Relaxed structures from a DFT study of the aqueous oxidation of the Si-Si bond of Si(OH)3-SiH3 (a cluster model of silicon) by H2O2; 6 further explicit waters, multistep oxidation

They can include metastable forms and fragments. Learned potentials proposed many of the starting structures.

The reactants' complex (20 H, 11 O and 2 Si atoms, singlet), relaxed in B3LYP-D4 in a continuum of water:
33
pbc="F F F"
O -0.861 -0.256 -1.384
Si 0.709 -0.763 -1.482
O 1.294 -0.968 0.057
O 1.693 0.287 -2.245
Si 0.72 -2.773 -2.682
O -1.146 0.042 2.805
O -0.001 0.389 3.607
O -0.522 -2.276 1.622
O 0.534 3.256 0.517
O 1.722 2.921 -1.894
O -1.531 1.512 0.54
O 1.808 1.137 1.802
O -2.444 -2.322 -0.288
H -1.109 0.43 -0.704
H 0.723 -1.503 0.666
H 1.674 1.274 -2.085
H 0.043 -2.621 -3.998
H 2.118 -3.221 -2.926
H 0.019 -3.838 -1.916
H -0.923 -0.868 2.459
H 0.674 0.699 2.929
H -0.367 -3.111 2.09
H -1.278 -2.431 0.996
H 0.355 4.111 0.936
H -0.319 2.752 0.529
H 1.2 3.363 -2.581
H 1.265 3.134 -1.042
H -1.412 1.022 1.394
H -2.458 1.796 0.522
H 1.453 1.951 1.379
H 1.699 0.433 1.124
H -2.03 -1.567 -0.762
H -3.303 -1.99 0.015

The products' complex (20 H, 11 O and 2 Si atoms, singlet), relaxed in B3LYP-D4 in a continuum of water:
33
pbc="F F F"
O -0.727 0.015 1.076
Si -0.716 1.493 0.364
O 0.821 1.868 -0.057
O -1.665 1.56 -0.951
Si -1.902 2.932 2.901
O -1.282 2.597 1.416
O -0.846 -2.479 -1.964
O 2.782 1.167 1.631
O 1.772 0.462 -2.327
O -2.356 -1.874 0.223
O 1.738 -2.1 -1.169
O 1.608 -1.31 1.435
O -0.888 0.097 -3.043
H -1.397 -0.67 0.775
H 1.562 1.675 0.582
H -1.414 1.009 -1.748
H -3.019 3.892 2.74
H -0.846 3.539 3.748
H -2.398 1.691 3.544
H -3.21 -1.533 -0.083
H -0.969 -3.306 -2.453
H 2.54 0.211 1.648
H 3.656 1.203 1.213
H 1.509 1.014 -1.56
H 1.862 -0.442 -1.951
H -0.988 -0.842 -2.769
H -1.878 -2.153 -0.599
H 2.425 -2.763 -1.334
H 0.107 -2.457 -1.693
H 0.716 -0.881 1.386
H 1.558 -1.954 2.158
H 0.082 0.256 -2.944
H 1.761 -1.918 -0.196

An intermediate (20 H, 11 O and 2 Si atoms, singlet), relaxed in B3LYP-D4 in a continuum of water:
33
pbc="F F F"
O -0.053 0.389 2.199
Si -0.613 -0.69 0.933
O -1.669 0.502 0.33
O -1.44 -1.782 1.931
Si 1.637 -1.324 0.454
O -0.892 -1.722 -0.551
O -2.281 -1.821 -1.03
O -0.027 -0.482 -2.816
O -3.021 -3.669 0.837
O 1.499 2.453 1.379
O 0.829 1.884 -2.287
O -0.599 2.853 -0.43
O 2.974 1.996 -0.863
H -0.763 0.876 2.649
H -2.245 0.146 -0.369
H -1.447 -1.554 2.872
H 2.633 -0.655 1.338
H 1.809 -2.79 0.677
H 2.084 -1.065 -0.942
H 0.997 1.676 1.749
H -2.635 -2.561 -0.472
H -0.819 -0.427 -3.373
H -0.317 -0.955 -1.991
H -2.434 -3.093 1.388
H -2.55 -4.512 0.755
H 2.543 2.123 0.021
H 1.845 2.941 2.14
H 0.19 2.303 -1.576
H 0.497 0.931 -2.483
H -1.078 2.036 -0.127
H 0.106 2.964 0.246
H 3.511 1.193 -0.782
H 1.73 1.836 -1.806

An intermediate (20 H, 11 O and 2 Si atoms, singlet), relaxed in B3LYP-D4 in a continuum of water:
33
pbc="F F F"
O 0.106 1.309 0.603
Si 1.029 0.516 -0.539
O 0.711 -1.221 0.354
O 0.159 -0.191 -1.799
Si 3.333 0.188 -0.212
O 1.443 1.975 -1.456
O 0.445 2.433 -2.423
O -0.149 -2.892 -2.414
O -2.633 0.081 -1.308
O -1.931 -1.64 0.684
O -1.111 -0.011 2.707
O 1.304 -1.278 2.937
O -1.707 2.8 -0.722
H -0.303 0.819 1.354
H -0.251 -1.487 0.401
H 0.138 0.394 -2.578
H 4.074 1.473 -0.1
H 3.882 -0.549 -1.384
H 3.633 -0.616 1.003
H -2.348 -1.058 -0.003
H -0.312 2.743 -1.863
H 0.144 -3.378 -1.629
H -0.022 -1.947 -2.176
H -1.714 -0.067 -1.615
H -2.623 1.021 -1.042
H -1.127 2.374 -0.044
H 0.48 -0.775 3.126
H -2.367 -2.503 0.622
H -1.773 0.447 3.247
H 1.039 -1.276 1.302
H 2.03 -0.682 3.179
H -1.975 3.653 -0.351
H -1.601 -0.653 2.142
